Crystal record: BaSrMgS2Br2 (Cmcm)

This crystal was derived from Ba2MgS2Br2 (I4/mmm; itself a constructed crystal) by replacing 50% of the Ba by Sr in an ordered pattern.

VASP relaxed the cell in HSE06, with PBE PAW potentials (Mg, S, Br, Sr_sv, Ba_sv_GW), a 520 eV cutoff, Gaussian smearing of 0.02 eV, 25% exact exchange screened at 0.2 1/Å, and energies, forces and stresses corrected to twice the k-points along each axis by r2SCAN's change. A copy was also relaxed with r2SCAN (VASP) and the machine-learned potential PET-MAD-S 1.6.

Computing times, on virtual CPUs of a shared Intel Xeon server
Method | k-points | One run
HSE06 (VASP) | 2×2×2 | 5.2 min on 12 CPUs
r2SCAN (VASP) | 4×4×4 | 3.5 min on 8 CPUs
TASK (VASP) | 4×4×4 | 8.8 min on 2 CPUs
MS2 (VASP) | 4×4×4 | 23 min on 2 CPUs
DD-RSH-CAM (VASP) | 2×2×2 | 2.9 min on 16 CPUs
PET-MAD-S 1.6 | n/a | under 1 s on 1 CPU
One run is the wall time to compute the 14-atom cell from scratch, at fixed geometry with those k-points, plus any analysis of its bands, orbitals and charges, which differs between methods. One run of DD-RSH-CAM (VASP) leaves out the run for its permittivity. Semilocal runs correct the energies, forces and stresses of HSE06 (VASP) for a coarse k-mesh, and a single run's time leaves them out.

The formation energy's elemental references include the Br2 molecule and the S8 molecule. The HSE06 k-mesh is coarse, which can put its gap about 0.1 eV off.

The crystal is orthorhombic (Cmcm). Its primitive cell in POSCAR format:
BaSrMgS2Br2
1.0
-4.9363 4.9363 0
-4.928 -4.928 0
2.464 2.464 8.1269
Mg S Br Sr Ba
2 4 4 2 2
Direct
0 0.9987 0.9973
0.5 0.5013 0.0027
0.75 0.25 0
0.25 0.75 0
0.25 0.25 0
0.75 0.75 0
0 0.1884 0.3768
0.5 0.6773 0.3547
0.5 0.3116 0.6232
0 0.8227 0.6453
0 0.3881 0.7761
0.5 0.1119 0.2239
0.5 0.8771 0.7542
0 0.6229 0.2458

Method | Band gap (eV) | Formation energy (eV/atom) | Volume per atom (Å³) | Bulk modulus (GPa)
HSE06 | 3.51 | −2.091 | 28.24 | n/a
r2SCAN | 3.02 | −2.240 | 28.26 | n/a
PET-MAD-S 1.6 | n/a | −2.273 | 28.25 | 40

In HSE06 the gap is direct in this ordered cell; the valence edge is mainly S p.

At 0 K, PET-MAD-S 1.6 finds it unstable, with imaginary vibration at the zone centre (down to 43i cm⁻¹). Its HSE06 energy of mixing from Ba2MgS2Br2 and Sr2MgS2Br2 in the I4/mmm structure is +4 meV/atom.